Relaxed structures: amorphous SiO2/HfO2 with an oxide layer of 50% Cs and 50% Na

Each slab has the added oxide between SiO2 below and HfO2 above. Learned potentials melted, quenched and relaxed it. DFT then relaxed only its middle, for up to 12 steps.

A slab (Cs4Hf24Na4O100Si24), relaxed in r2SCAN:
156
Lattice="10.5 0 0 0 10.5 0 0 0 29" pbc="T T F"
O 2.317 4.683 5.04
O 4.77 3.497 5.234
O 10.159 4.002 5.203
O 4.715 6.122 5.311
O 7.372 3.883 5.592
Si 3.841 4.795 5.633
O 1.594 2.268 5.814
Si 1.159 3.825 5.829
O 6.919 7.622 5.845
O 6.469 1.469 6.066
Si 6.066 3.047 6.117
O 2.811 0.039 6.186
Si 8.874 3.632 6.154
O 8.157 9.908 6.187
Si 5.41 7.195 6.321
O 8.982 2.022 6.448
O 4.389 8.449 6.389
O 9.612 7.793 6.601
Si 7.846 0.887 6.743
Si 8.081 8.376 6.728
Si 2.26 1.358 6.963
Si 3.17 9.232 7.08
O 3.602 4.779 7.232
O 1.856 8.238 7.246
O 1.033 4.197 7.416
O 8.996 4.578 7.477
O 5.712 3.369 7.689
Si 0.318 7.854 7.722
O 3.384 2.216 7.775
O 5.585 6.609 7.836
O 1.217 0.791 8.066
Si 4.162 3.597 8.174
O 7.768 0.681 8.329
Si 10.361 4.846 8.33
O 7.567 8.204 8.288
O 0.245 6.421 8.495
O 3.718 9.927 8.456
O 10.392 9.069 8.698
Si 6.338 7.441 9.041
Si 0.488 0.006 9.314
O 5.594 1.025 9.442
Si 7.184 1.404 9.647
O 3.519 4.004 9.555
Si 4.781 10.14 9.634
O 7.69 2.965 9.744
O 10.217 4.052 9.745
O 5.579 8.718 9.715
O 9.874 0.816 10.045
O 6.585 6.457 10.295
O 1.654 10.318 10.514
Si 8.861 3.685 10.615
Na 1.007 2.328 10.863
Si 3.773 4.524 11.049
O 7.437 0.824 11.148
O 4.158 10.191 11.124
O 5.208 3.73 11.274
O 8.483 5.097 11.273
O 3.641 6.039 11.366
Na 8.734 9.42 11.501
O 9.287 2.698 11.845
Si 7.329 6.154 11.758
Na 4.403 7.939 11.794
Si 2.658 10.293 11.809
O 2.62 3.717 11.942
Si 8.159 1.617 12.422
O 7.873 7.478 12.407
O 2.739 1.264 12.588
Si 5.84 3.73 12.75
Cs 0.999 6.367 12.756
O 2.499 9.085 12.804
O 6.424 5.266 12.875
O 6.994 2.635 13.01
Si 2.976 2.784 13.25
O 8.611 0.502 13.415
O 4.571 3.196 13.67
Cs 5.457 0.159 14.209
O 2.08 3 14.501
Cs 0.518 0.682 14.927
Cs 8.228 7.88 15.494
Na 2.829 4.031 16.266
O 1.592 5.981 16.319
O 1.21 8.908 16.435
O 4.56 9.005 16.49
Hf 2.642 7.591 16.593
O 4.154 0.813 17.799
O 4.103 6.698 17.835
Si 4.976 9.86 17.784
O 6.465 0.124 18.025
O 9.541 0.396 18.008
O 4.426 3.831 18.041
O 9.733 3.839 17.998
O 7.008 6.981 18.021
O 9.798 7.347 17.984
O 1.553 0.486 18.197
O 1.686 3.753 18.179
O 6.914 3.799 18.168
Hf 0.482 5.593 18.296
O 1.785 7.491 18.396
Hf 0.432 9.183 18.377
Hf 5.599 2.179 18.547
Hf 5.725 5.532 18.512
Hf 0.289 2.116 18.568
O 4.261 9.202 19.155
Hf 8.305 7.337 19.54
Hf 8.159 0.168 19.598
Hf 2.956 0.439 19.62
Hf 8.384 3.882 19.612
Hf 3.079 3.885 19.651
Hf 3.285 7.303 19.702
O 9.524 5.594 19.785
O 9.491 9.089 19.81
O 6.939 1.974 20.038
O 4.235 2.127 19.981
O 9.43 2.103 19.959
O 1.782 5.607 20
O 1.696 2.124 20.122
O 7.002 5.545 20.134
O 4.353 5.578 20.059
O 7.037 9.036 20.127
O 1.804 9.214 20.098
O 2.897 0.338 21.754
O 8.149 0.331 21.762
O 2.895 3.84 21.758
O 8.146 3.837 21.761
O 2.891 7.347 21.756
O 8.143 7.336 21.76
O 0.372 0.339 21.949
O 0.37 3.84 21.95
O 0.367 7.341 21.95
O 5.623 0.338 21.954
O 5.623 3.838 21.955
O 5.618 7.338 21.952
Hf 1.488 2.089 22.239
Hf 6.738 2.087 22.247
Hf 1.484 5.592 22.24
Hf 6.735 5.59 22.246
Hf 1.487 9.09 22.238
Hf 6.736 9.088 22.245
Hf 4.151 0.337 23.339
Hf 9.405 0.335 23.341
Hf 4.151 3.837 23.342
Hf 9.403 3.837 23.343
Hf 4.148 7.34 23.34
Hf 9.401 7.338 23.342
O 2.859 2.091 23.711
O 8.112 2.09 23.717
O 2.855 5.594 23.711
O 8.109 5.59 23.716
O 2.858 9.095 23.712
O 8.109 9.087 23.718
O 0.052 2.087 23.762
O 5.299 2.087 23.768
O 0.049 5.589 23.765
O 5.296 5.589 23.768
O 0.051 9.089 23.765
O 5.299 9.086 23.767

A slab (Cs4Hf24Na4O100Si24), relaxed in r2SCAN:
156
Lattice="10.5 0 0 0 10.5 0 0 0 29" pbc="T T F"
O 1.498 8.148 5.061
O 4.139 8.991 5.191
O 9.318 9.075 5.163
O 6.758 9.815 5.43
O 3.448 6.298 5.481
Si 2.994 7.885 5.664
Si 0.307 8.926 5.852
O 0.81 10.486 5.955
Si 5.265 9.789 6.117
Si 8.231 9.89 6.089
O 5.073 0.924 6.291
O 8.931 0.849 6.481
O 4.364 3.748 6.521
O 0.397 2.699 6.733
Si 3.603 5.219 6.742
Si 0.012 1.104 6.844
Si 4.455 2.186 7.128
O 2.082 4.79 7.172
O 2.952 1.601 7.327
O 2.825 8.132 7.272
O 10.45 8.149 7.27
O 5.263 8.869 7.494
O 8.076 9.159 7.522
Si 1.056 3.74 7.842
O 4.382 6.175 7.849
O 8.307 6.559 7.941
Si 4.171 7.804 8.13
Si 9.045 8.014 8.1
O 0.596 0.721 8.342
O 5.297 2.321 8.527
O 6.665 4.502 8.642
O 10.365 4.466 8.648
Si 2.056 1.378 8.66
O 1.8 2.934 9.051
Si 7.546 5.763 9.175
Si 5.887 3.406 9.564
O 2.788 0.506 9.74
O 3.947 8.14 9.66
O 9.273 8.264 9.684
Na 7.286 0.181 9.814
O 6.536 6.663 10.059
Si 10.155 4.719 10.219
O 8.661 5.312 10.271
O 4.609 3.913 10.439
O 5.358 0.476 10.586
O 6.998 2.842 10.624
O 0.726 5.775 10.803
Si 3.865 0.533 10.976
O 10.269 3.362 11.076
Si 3.857 8.27 11.267
Si 9.187 8.414 11.305
O 8.833 9.979 11.539
Si 6.521 6.866 11.709
O 2.703 7.245 11.731
O 3.376 9.71 11.828
O 3.438 1.858 11.859
Si 4.118 3.329 11.879
O 5.311 7.975 11.881
Si 1.196 6.779 11.983
O 7.988 7.586 11.981
O 0.105 7.994 11.999
Si 7.009 2.771 12.27
O 2.997 4.28 12.528
Si 9.908 2.989 12.605
O 7.248 1.232 12.722
O 9.866 1.407 12.839
O 5.502 3.165 12.773
O 8.363 3.537 12.83
O 6.3 5.73 12.757
Si 8.607 0.335 12.939
O 1.239 6.032 13.435
O 0.545 3.59 13.598
Si 1.914 4.527 13.748
O 8.589 10.049 14.284
Na 5.107 4.626 14.715
Cs 1.205 10.451 14.683
Cs 8.678 5.867 14.853
Cs 5.63 8.101 14.867
Cs 4.699 1.259 15.065
O 2.693 4.472 15.113
O 6.697 3.47 15.729
Na 8.113 1.342 15.795
O 3.128 8.772 15.808
Na 2.113 6.647 15.864
O 4.653 2.562 17.509
O 4.81 5.083 17.53
O 1.139 7.814 17.536
O 8.592 2.544 17.555
O 1.338 2.595 17.561
Hf 6.6 3.759 17.635
O 8.433 5.047 17.627
O 1.315 5.113 17.64
O 5.06 7.825 17.619
O 8.317 7.836 17.587
O 1.273 10.305 17.631
O 4.971 10.323 17.619
O 8.325 10.337 17.649
Hf 3.129 9.016 17.732
Hf 3.06 3.797 17.966
Hf 10.15 3.753 18.095
Hf 10.059 9.001 18.091
Hf 6.638 9.021 18.175
Hf 1.389 1.174 19.136
Hf 4.81 1.223 19.108
O 6.605 2.295 19.126
Hf 4.892 6.4 19.105
Hf 1.327 6.478 19.14
Hf 8.376 1.24 19.151
Hf 8.316 6.387 19.152
O 3.093 7.525 19.162
O 3.068 2.378 19.426
O 10.156 2.34 19.52
O 6.597 5.075 19.523
O 10.054 7.587 19.492
O 3.112 10.343 19.527
O 3.114 5.053 19.58
O 10.097 5.07 19.636
O 6.643 7.596 19.556
O 10.092 10.314 19.619
O 6.621 10.35 19.666
O 1.359 0.976 21.281
O 4.844 0.968 21.275
O 8.364 0.97 21.28
O 1.36 6.225 21.275
O 4.86 6.221 21.279
O 8.342 6.224 21.28
O 1.354 3.702 21.478
O 4.853 3.692 21.462
O 8.349 3.698 21.468
O 1.359 8.948 21.468
O 4.857 8.944 21.47
O 8.361 8.948 21.477
Hf 3.107 4.815 21.759
Hf 6.599 4.817 21.763
Hf 10.101 4.813 21.761
Hf 3.108 10.066 21.761
Hf 6.607 10.059 21.759
Hf 10.111 10.067 21.767
Hf 1.355 2.229 22.864
Hf 4.851 2.228 22.856
Hf 8.352 2.231 22.858
Hf 1.359 7.481 22.858
Hf 4.856 7.477 22.862
Hf 8.355 7.477 22.864
O 3.103 0.937 23.236
O 6.601 0.937 23.223
O 10.109 0.939 23.238
O 3.108 6.188 23.23
O 6.601 6.185 23.241
O 10.104 6.188 23.227
O 3.108 3.38 23.287
O 6.599 3.378 23.287
O 10.097 3.378 23.286
O 3.106 8.63 23.288
O 6.606 8.627 23.29
O 10.111 8.627 23.29

A slab (Cs4Hf24Na4O100Si24), relaxed in r2SCAN:
156
Lattice="10.5 0 0 0 10.5 0 0 0 30" pbc="T T F"
O 9.98 6.447 5.471
O 8.835 9.25 5.491
O 1.002 4.284 5.817
O 8.344 1.584 5.898
Si 9.176 7.733 6.109
O 3.7 4.014 6.234
O 8.813 4.104 6.212
O 4.013 0.08 6.272
O 2.123 1.965 6.338
Si 10.143 5.045 6.311
O 7.734 7.048 6.301
O 5.351 8.254 6.265
Si 8.335 0.041 6.42
O 6.27 3.27 6.483
Si 2.203 3.553 6.643
Si 7.845 2.907 6.733
O 1.362 9.98 6.696
O 6.756 10.362 6.76
Si 2.582 0.539 6.925
O 5.545 5.747 6.853
Si 5.262 9.753 6.888
Si 6.294 7.138 6.982
Si 5.084 4.227 7.051
O 10.095 8.07 7.406
O 9.394 0.018 7.675
Si 0.196 9.522 7.761
O 10.331 5.324 7.913
O 1.98 3.914 8.231
O 7.871 2.614 8.348
O 2.798 0.661 8.524
O 6.611 7.559 8.53
O 4.989 9.603 8.476
O 4.756 4.007 8.62
Si 0.583 4.335 8.96
O 10.26 2.956 9.133
O 0.914 9.46 9.21
Si 5.927 8.725 9.532
Na 9.385 7.068 9.645
Si 8.814 2.419 9.677
Si 2.126 10.401 9.774
O 7.119 9.614 10.117
O 8.93 0.93 10.232
Si 4.65 3.844 10.209
O 0.817 5.207 10.282
O 3.035 9.378 10.526
O 1.665 1.171 10.696
O 5.144 2.405 10.734
O 2.949 6.642 10.712
O 8.35 3.468 10.815
O 5.112 8.066 10.754
O 2.954 3.806 10.86
O 9.526 8.813 10.946
O 5.285 5.059 10.999
Si 8.486 9.997 10.959
Si 2.153 5.372 11.22
Si 3.585 8.078 11.399
Si 2.246 2.286 11.684
Si 5.004 2.147 12.377
Si 8.378 3.796 12.429
O 3.45 1.687 12.535
Na 0.764 8.583 12.461
O 8.193 10.372 12.508
O 1.086 2.843 12.583
O 7.296 4.954 12.661
Si 5.674 5.083 12.658
O 1.718 5.333 12.742
O 2.996 8.28 12.819
O 5.92 0.982 12.903
O 9.743 4.534 12.859
O 5.156 3.564 13.113
O 8.124 2.425 13.233
Si 7.465 0.923 13.516
Si 0.712 4.208 13.475
O 5.103 6.268 13.456
O 7.472 0.495 15.012
O 0.887 4.125 15.004
Cs 6.566 8.037 15.335
Cs 3.515 5.4 16.008
Cs 10.19 1.159 16.101
Cs 3.719 0.794 16.165
Na 6.863 2.39 16.306
Na 10.066 4.954 16.654
O 4.895 3.139 16.864
O 8.71 3.282 16.927
O 6.798 1.965 18.609
O 6.756 7.272 18.625
O 10.252 7.271 18.614
O 3.075 1.95 18.656
O 10.419 2.004 18.729
O 3.292 7.266 18.653
O 3.285 9.723 18.712
O 6.751 9.718 18.74
O 10.265 9.741 18.711
Hf 5.018 3.204 18.796
O 3.175 4.486 18.768
O 6.746 4.493 18.759
O 10.441 4.524 18.769
Hf 8.501 3.206 18.859
Hf 1.516 8.428 19.145
Hf 5.03 8.44 19.193
Hf 8.508 8.453 19.157
Hf 1.533 3.177 19.267
Hf 3.268 0.632 20.24
Hf 6.767 0.674 20.2
Hf 6.763 5.804 20.237
Hf 10.262 0.636 20.254
O 4.989 1.721 20.339
Hf 3.302 5.829 20.259
Hf 10.251 5.851 20.253
O 8.536 1.714 20.413
O 1.514 7.001 20.5
O 5.034 7.015 20.547
O 8.511 7.019 20.506
O 1.529 1.74 20.684
O 4.993 4.512 20.677
O 8.551 4.515 20.653
O 1.521 9.703 20.691
O 5.006 9.724 20.728
O 8.531 9.711 20.711
O 1.537 4.513 20.786
O 3.28 0.389 22.394
O 6.776 0.391 22.399
O 10.271 0.386 22.396
O 3.265 5.635 22.387
O 6.77 5.64 22.389
O 10.267 5.637 22.383
O 3.271 3.113 22.584
O 6.772 3.117 22.59
O 10.272 3.112 22.578
O 3.271 8.366 22.581
O 6.771 8.367 22.588
O 10.271 8.365 22.582
Hf 1.52 4.231 22.868
Hf 5.02 4.231 22.875
Hf 8.523 4.232 22.871
Hf 1.522 9.482 22.876
Hf 5.023 9.483 22.881
Hf 8.523 9.485 22.881
Hf 3.273 1.647 23.975
Hf 6.773 1.649 23.98
Hf 10.274 1.649 23.974
Hf 3.268 6.896 23.968
Hf 6.77 6.896 23.973
Hf 10.269 6.895 23.966
O 1.525 0.357 24.345
O 5.023 0.359 24.35
O 1.518 5.606 24.337
O 5.019 5.606 24.342
O 8.52 5.607 24.34
O 8.523 0.358 24.353
O 1.52 2.799 24.399
O 5.02 2.799 24.404
O 8.526 2.8 24.401
O 1.52 8.046 24.397
O 5.017 8.045 24.404
O 8.522 8.046 24.401

A slab (Cs4Hf24Na4O100Si24), relaxed in r2SCAN:
156
Lattice="10.5 0 0 0 10.5 0 0 0 29" pbc="T T F"
O 6.786 10.088 5.094
O 1.712 0.873 5.222
O 9.535 0.22 5.299
O 4.285 0.281 5.287
O 4.627 8.132 5.353
O 3.583 2.873 5.646
O 4.343 5.45 5.601
O 7.779 2.079 5.653
O 2.183 6.984 5.669
Si 5.308 9.598 5.705
Si 8.001 0.454 5.832
Si 3.167 1.306 5.855
Si 0.483 0.132 6.034
O 9.868 6.897 5.978
Si 3.774 6.914 6.065
O 8.024 4.979 6.245
O 0.832 9.074 6.307
Si 4.42 4.039 6.429
Si 0.841 7.464 6.456
Si 7.532 3.424 6.577
O 5.934 3.531 6.635
Si 8.569 6.41 6.867
O 7.524 7.674 7.109
O 5.565 9.463 7.301
O 7.997 10.326 7.361
O 0.487 0.898 7.481
O 3.092 1.121 7.46
O 3.866 6.94 7.709
O 8.294 2.97 7.928
O 3.903 4.361 7.943
Si 7.041 9.083 7.863
O 1.005 6.893 7.98
Si 1.804 0.98 8.425
O 0.071 4.104 8.429
O 9.058 6.115 8.378
Si 0.091 5.725 8.719
Si 3.947 5.738 8.816
Si 9.334 3.231 9.129
O 1.769 2.302 9.358
O 6.804 8.956 9.449
O 2.002 10.228 9.432
O 5.468 5.69 9.488
O 9.582 1.798 9.833
O 2.986 6.104 10.037
O 8.749 4.165 10.341
O 0.494 5.774 10.278
O 4.353 9.714 10.449
O 7.896 6.71 10.578
Si 6.278 6.295 10.753
Si 5.825 9.125 10.823
Si 2.871 10.202 10.82
Si 1.975 2.455 10.954
Si 1.9 5.472 11.049
O 2.484 3.961 11.239
O 5.493 7.567 11.301
O 3.013 1.27 11.359
Si 8.366 5.335 11.371
Si 9.746 1.449 11.458
Na 8.562 8.82 11.459
O 10.186 10.365 11.575
O 0.625 2.325 11.814
O 6.76 5.095 11.818
Cs 5.911 2.158 11.914
O 2.085 9.348 11.932
O 6.649 9.904 11.88
O 8.612 1.976 12.379
O 9.448 5.602 12.539
O 1.625 6.088 12.497
Si 0.647 9.617 12.737
O 10.424 8.083 12.82
Si 0.202 6.52 13.223
Na 9.841 3.391 13.527
O 0.71 10.371 14.092
O 0.278 6.148 14.749
O 9.953 3.527 15.638
Cs 5.061 6.479 15.727
Cs 5.07 2.237 16.134
Na 10.37 1.246 16.247
O 2.629 4.867 16.288
Cs 10.427 8.637 16.334
O 7.638 4.871 16.402
Hf 0.767 4.952 16.463
Si 8.62 3.608 16.605
O 8.072 2.087 16.675
O 0.911 6.337 17.851
O 1.088 0.494 18.069
O 1.265 3.533 18.131
O 9.299 4.031 18.068
O 3.81 0.438 18.212
O 6.447 7.152 18.232
O 3.723 6.874 18.278
Na 2.633 8.944 18.335
O 6.46 10.421 18.265
O 3.863 3.506 18.419
O 8.938 7.133 18.384
O 8.975 10.392 18.36
O 6.745 3.472 18.517
Hf 7.642 5.434 18.615
Hf 7.625 1.561 18.692
Hf 2.655 5.227 18.651
Hf 2.453 1.846 18.771
Hf 7.649 8.773 18.865
O 0.874 8.718 19.613
Hf 4.971 0.004 19.837
Hf 10.46 0.019 19.764
Hf 10.403 7.011 19.816
Hf 5 7.115 19.849
Hf 5.236 3.526 19.934
Hf 10.418 3.608 19.868
O 6.226 5.38 20.049
O 6.21 1.672 20.139
O 8.999 1.9 20.14
O 1.096 5.284 20.101
O 1.025 1.866 20.21
O 6.246 8.789 20.226
O 8.971 5.254 20.265
O 3.767 8.825 20.306
O 3.715 1.79 20.383
O 3.77 5.28 20.35
O 8.978 8.783 20.38
O 10.14 0.049 21.981
O 4.891 0.051 21.983
O 4.891 3.554 21.984
O 10.142 3.55 21.98
O 10.141 7.049 21.98
O 4.892 7.053 21.982
O 7.612 0.05 22.176
O 2.363 0.052 22.178
O 7.613 3.549 22.177
O 2.363 3.55 22.179
O 7.612 7.049 22.176
O 2.363 7.052 22.177
Hf 3.475 1.801 22.467
Hf 8.725 1.8 22.462
Hf 3.476 5.303 22.466
Hf 8.726 5.3 22.463
Hf 3.477 8.802 22.465
Hf 8.725 8.8 22.463
Hf 0.89 0.049 23.567
Hf 6.139 0.049 23.567
Hf 0.888 3.549 23.566
Hf 6.14 3.55 23.568
Hf 0.888 7.049 23.566
Hf 6.139 7.049 23.566
O 4.842 1.803 23.941
O 10.091 1.803 23.938
O 4.842 5.306 23.942
O 10.092 5.301 23.939
O 4.842 8.803 23.942
O 10.091 8.801 23.938
O 2.034 1.799 23.99
O 7.284 1.8 23.989
O 2.033 5.3 23.988
O 7.284 5.299 23.988
O 2.034 8.8 23.99
O 7.285 8.799 23.986

A slab (Cs4Hf24Na4O100Si24), relaxed in r2SCAN:
156
Lattice="10.5 0 0 0 10.5 0 0 0 29" pbc="T T F"
O 10.209 9.089 5.144
O 7.659 10.104 5.134
O 9.969 1.146 5.232
O 5.818 1.536 5.249
O 5.078 9.391 5.209
O 4.571 6.675 5.325
O 2.568 8.235 5.344
O 1.618 2.688 5.495
Si 6.171 0 5.71
O 4.926 4.071 5.696
O 2.42 5.132 5.736
Si 9.177 10.267 5.665
Si 4.148 8.184 5.799
O 7.561 3.459 5.884
Si 1.2 8.951 5.858
O 1.77 10.483 5.87
Si 0.911 1.338 6.001
Si 6.017 2.934 6.088
Si 4.015 5.354 6.113
Si 1.333 4.062 6.329
O 10.188 4.301 6.336
Si 8.727 3.839 6.973
O 0.701 8.116 7.162
O 6.209 0.022 7.34
O 9.097 10.41 7.305
O 4.386 8.223 7.421
O 0.667 1.459 7.6
O 5.759 2.565 7.659
O 4.184 5.686 7.722
O 8.077 5.046 7.834
O 8.884 2.545 7.946
O 1.819 3.884 7.851
Si 9.695 1.157 8.19
Si 5.887 1.155 8.45
Si 4.749 7.035 8.482
O 6.361 6.863 8.692
Si 0.97 7.788 8.697
O 1.582 6.3 8.801
O 2.115 8.983 8.943
O 4.481 0.117 9.13
Si 7.416 5.726 9.131
Si 1.481 4.744 9.162
O 10.473 4.29 9.598
Si 3.517 9.369 9.694
O 9.916 1.03 9.81
O 4.233 7.825 9.812
O 6.668 1.282 9.871
O 10.389 7.96 9.851
O 6.674 4.554 9.955
O 8.471 6.398 10.122
O 2.026 1.854 10.159
O 4.53 2.691 10.174
O 2.521 4.405 10.369
Si 3.062 2.937 10.808
Si 0.624 1.478 10.854
Si 5.652 1.899 11.037
Si 9.617 7.135 11.055
Si 10.064 4.323 11.183
O 3.079 9.627 11.238
Si 6.943 4.447 11.568
O 0.052 5.817 11.622
O 0.137 2.836 11.684
O 8.567 4.154 11.714
O 0.763 0.297 11.917
O 6.54 2.881 11.941
Na 8.512 1.67 12.019
O 5.036 0.893 12.119
Cs 6.303 8.474 12.121
O 9.077 8 12.219
O 3.222 2.782 12.405
O 6.26 5.525 12.437
Si 2.042 9.864 12.493
Si 3.997 1.558 13.292
O 1.514 8.623 13.284
Cs 3.407 6.403 13.365
O 2.865 0.405 13.48
Na 9.874 7.783 14.27
O 4.716 2.081 14.567
O 5.688 7.915 14.789
Cs 6.509 4.921 15.194
Cs 0.863 0.061 15.682
Na 6.166 1.288 16.089
O 8.277 7.138 16.116
O 7.916 10.194 16.125
Hf 6.801 8.546 16.207
O 5.178 9.096 17.566
O 2.514 4.845 17.81
O 10.088 5.031 17.818
Na 3.47 6.991 17.849
O 10.043 8.674 17.778
O 2.31 8.918 17.834
O 2.251 1.514 17.926
O 4.775 1.552 17.867
O 9.98 1.633 17.87
O 7.494 1.818 17.906
O 7.536 5.022 17.938
Hf 8.903 6.819 18.081
Hf 8.79 10.364 18.147
O 7.588 8.52 18.188
Hf 3.424 3.173 18.295
Hf 3.646 10.353 18.342
Hf 8.925 3.383 18.393
O 5.204 6.808 19.187
O 5.118 3.589 19.3
Hf 6.211 1.653 19.428
Hf 1.095 5.198 19.37
Hf 1.005 8.594 19.359
Hf 0.875 1.532 19.482
Hf 6.335 5.228 19.532
O 10.377 6.854 19.508
Hf 6.103 8.592 19.491
O 10.298 10.329 19.639
O 10.394 3.372 19.743
O 5.025 10.347 19.825
O 7.57 10.477 19.815
O 2.393 3.267 19.938
O 7.694 6.788 19.941
O 2.3 6.851 19.897
O 7.617 3.34 19.971
O 2.344 10.39 19.954
O 1.199 1.607 21.577
O 6.449 1.61 21.581
O 1.204 5.11 21.58
O 6.452 5.108 21.58
O 1.202 8.612 21.58
O 6.452 8.611 21.582
O 3.727 1.609 21.779
O 8.978 1.608 21.777
O 3.731 5.108 21.778
O 8.98 5.109 21.775
O 3.73 8.61 21.778
O 8.979 8.609 21.784
Hf 2.617 3.359 22.064
Hf 7.866 3.359 22.064
Hf 2.619 6.859 22.064
Hf 7.868 6.858 22.066
Hf 2.616 10.358 22.063
Hf 7.867 10.359 22.067
Hf 5.202 1.608 23.168
Hf 10.453 1.607 23.165
Hf 5.204 5.107 23.167
Hf 10.453 5.107 23.165
Hf 5.204 8.609 23.167
Hf 10.456 8.608 23.168
O 1.249 3.358 23.535
O 6.499 3.357 23.537
O 1.251 6.86 23.536
O 6.501 6.857 23.538
O 1.252 10.36 23.537
O 6.5 10.36 23.539
O 4.057 3.359 23.593
O 9.308 3.359 23.588
O 4.06 6.859 23.589
O 9.31 6.856 23.592
O 4.059 10.359 23.59
O 9.31 10.361 23.592

A slab (Cs4Hf24Na4O100Si24), relaxed in r2SCAN:
156
Lattice="10.5 0 0 0 10.5 0 0 0 30" pbc="T T F"
O 7.376 3.233 5.291
O 6.539 0.26 5.699
Si 7.037 1.801 6.076
O 9.09 5.178 6.191
O 6.461 5.6 6.245
Si 7.638 4.477 6.331
O 8.537 1.467 6.604
O 4.227 7.091 6.704
O 10.352 9.984 6.66
O 5.668 2.308 6.815
O 6.605 8.215 6.763
O 0.634 2.072 6.884
O 10.481 7.232 6.919
Si 6.073 9.755 6.915
Si 5.798 6.813 7.074
O 4.453 9.65 7.052
Si 9.944 0.983 7.19
O 2.06 8.692 7.186
O 3.15 3.108 7.281
O 0.946 4.693 7.292
Si 10.15 5.696 7.316
Si 0.469 8.68 7.436
Si 3.575 8.362 7.522
Si 1.544 3.213 7.622
O 7.687 3.846 7.83
Si 4.573 2.698 7.941
O 6.627 10.364 8.331
O 5.784 6.479 8.681
O 9.738 0.863 8.791
O 9.519 5.755 8.809
O 4.537 1.378 8.897
O 5.279 3.87 8.856
O 0.088 8.867 9.018
O 3.736 7.984 9.111
O 1.504 2.949 9.209
Si 6.876 3.673 9.214
Si 5.978 0.838 9.463
O 6.984 2.132 9.687
Si 4.823 7.052 9.863
Si 10.294 10.243 9.867
O 7.555 4.716 10.276
Si 8.844 5.739 10.256
O 1.163 0.502 10.406
Si 1.293 2.124 10.59
O 4.021 6.027 10.811
O 8.669 7.229 10.757
O 5.793 7.934 10.771
O 5.848 0.132 10.866
O 9.347 9.74 11.077
O 10.324 2.49 11.242
O 9.898 5.037 11.322
O 2.377 2.677 11.624
Si 8.93 8.381 11.927
Si 9.65 3.64 12.089
Na 1.071 6.613 12.063
Si 4.099 5.71 12.448
Si 5.93 8.062 12.375
Si 5.565 0.355 12.458
O 4.499 4.107 12.473
O 4.343 1.392 12.572
O 7.472 8.446 12.646
Si 3.568 2.79 12.756
O 5.056 9.334 12.9
O 5.395 6.641 12.98
O 10.007 7.879 12.995
O 2.786 6.067 13.236
O 6.841 0.828 13.251
O 8.972 3.502 13.434
O 2.988 2.888 14.208
O 9.367 10.257 14.359
Na 10.082 1.861 14.782
Cs 2.708 9.426 14.895
Hf 7.451 0.167 15.062
Cs 6.685 4.629 15.112
Hf 9.503 8.415 15.144
Na 1.542 5.567 15.53
O 7.635 8.666 15.518
O 0.925 3.309 15.679
O 5.55 0.055 15.751
Si 2.459 2.934 15.792
O 8.292 1.721 16.039
O 10.001 6.625 16.119
O 2.849 1.445 16.351
O 3.314 4.067 16.589
O 10.236 9.125 16.851
O 6.092 2.464 16.97
Hf 4.659 1.13 17.231
Na 10.152 4.22 17.278
Cs 5.614 7.823 17.317
Si 7.639 2.346 17.416
O 8.034 3.893 17.759
Hf 10.056 7.535 18.037
O 4.617 10.16 18.488
O 8.006 1.336 18.606
O 1.407 4.36 18.605
O 5.174 5.269 18.62
O 1.371 7.164 18.565
Hf 3.397 4.277 18.693
O 4.261 2.447 18.775
O 8.256 6.642 18.803
Cs 1.192 0.569 19.08
Hf 6.966 4.923 19.306
O 9.964 8.327 19.973
O 9.755 3.178 20.225
O 6.551 8.619 20.192
O 6.564 3.263 20.323
O 3.129 8.536 20.42
Hf 4.781 9.63 20.433
Hf 8.329 1.805 20.537
Hf 0.905 4.25 20.536
O 2.941 3.412 20.561
Hf 1.479 7.505 20.562
Hf 8.126 7.632 20.675
Hf 4.694 2.401 20.816
O 2.522 5.84 20.817
O 3.521 0.71 20.949
O 9.705 0.563 21.032
O 6.275 0.776 20.987
O 10.269 5.89 20.974
O 6.88 5.994 20.967
O 1.262 4.305 22.607
O 4.756 4.306 22.606
O 8.259 4.311 22.601
O 1.257 9.556 22.604
O 4.765 9.558 22.602
O 8.256 9.559 22.604
O 1.258 1.581 22.804
O 4.762 1.581 22.797
O 8.26 1.586 22.788
O 1.262 6.831 22.799
O 4.76 6.833 22.795
O 8.259 6.834 22.797
Hf 3.009 0.469 23.087
Hf 6.512 0.466 23.086
Hf 10.007 0.469 23.088
Hf 3.01 5.716 23.091
Hf 6.508 5.718 23.087
Hf 10.009 5.72 23.087
Hf 1.259 3.054 24.191
Hf 4.761 3.051 24.189
Hf 8.259 3.053 24.183
Hf 1.26 8.303 24.187
Hf 4.761 8.303 24.187
Hf 8.258 8.303 24.188
O 3.011 1.903 24.614
O 6.514 1.902 24.611
O 10.005 1.905 24.614
O 3.009 4.344 24.565
O 6.508 4.343 24.557
O 10.008 4.346 24.558
O 3.011 7.155 24.615
O 6.508 7.152 24.614
O 10.009 7.154 24.613
O 3.01 9.596 24.556
O 6.509 9.595 24.562
O 10.004 9.596 24.559
